RaPtBr5Cl (Cm)

This crystal was built from RaPdCl6 (R-3m; itself a constructed crystal) by replacing Pd by Pt, then replacing 83.3% of the Cl by Br in an ordered pattern.

Method
VASP relaxed the cell in HSE06, with PBE PAW potentials (Cl, Br, Pt, Ra_sv), a 450 eV cutoff, Gaussian smearing of 0.02 eV, 25% exact exchange screened at 0.2 1/Å, and energies, forces and stresses corrected to twice the k-points along each axis by r2SCAN's change. A copy was also relaxed with r2SCAN (VASP).

Computing times, on virtual CPUs of a shared Intel Xeon server
Method | k-points | One run
HSE06 (VASP) | 3×3×3 | 6 min on 12 CPUs
r2SCAN (VASP) | 4×4×4 | 4.3 min on 1 CPU
mBEEF (VASP) | 4×4×4 | 3.9 min on 1 CPU
DD-r2SCANH (VASP) | 2×2×2 | 4.2 min on 2 CPUs
One run is the wall time to compute the 8-atom cell from scratch, at fixed geometry with those k-points, plus any analysis of its bands, orbitals and charges, which differs between methods. One run of DD-r2SCANH (VASP) leaves out the run for its permittivity. Semilocal runs correct the energies, forces and stresses of HSE06 (VASP) for a coarse k-mesh, and a single run's time leaves them out.

Spin-orbit coupling is left out of the properties listed below, though the crystal holds Pt and Ra. The formation energy's elemental references include the Br2 molecule. The HSE06 k-mesh is coarse, which can put its gap about 0.05 eV off.

Properties
Method | Band gap (eV) | Formation energy (eV/atom) | Volume per atom (Å³) | Harmonic-mean hole mass (m_e)
HSE06 | 2.09 | −1.192 | 33.19 | n/a
r2SCAN | 1.12 | −1.310 | 31.49 | 1.46

In HSE06 the gap is nearly direct; the valence edge is mainly Br p. mBEEF in the program VASP disagrees on the harmonic-mean hole mass, giving 1.91 m_e.

Stability
At 0 K, the machine-learned potential PET-MAD-S 1.6 finds it unstable, with imaginary vibration at the zone centre (down to 28i cm⁻¹).

Structure
The crystal is monoclinic (Cm). Its primitive cell in JSON:
{"lattice_angstrom": [[-5.2429, 3.0378, 2.7428], [0.0, -6.1329, 2.7982], [5.2429, 3.0378, 2.7428]], "species": ["Cl", "Br", "Br", "Br", "Br", "Br", "Pt", "Ra"], "fractional": [[0.771, 0.4656, 0.771], [0.2087, 0.5321, 0.2087], [0.7824, 0.7898, 0.4524], [0.2205, 0.2242, 0.5549], [0.4524, 0.7898, 0.7824], [0.5549, 0.2242, 0.2205], [0.4999, 0.5045, 0.4999], [0.0103, 0.9699, 0.0103]]}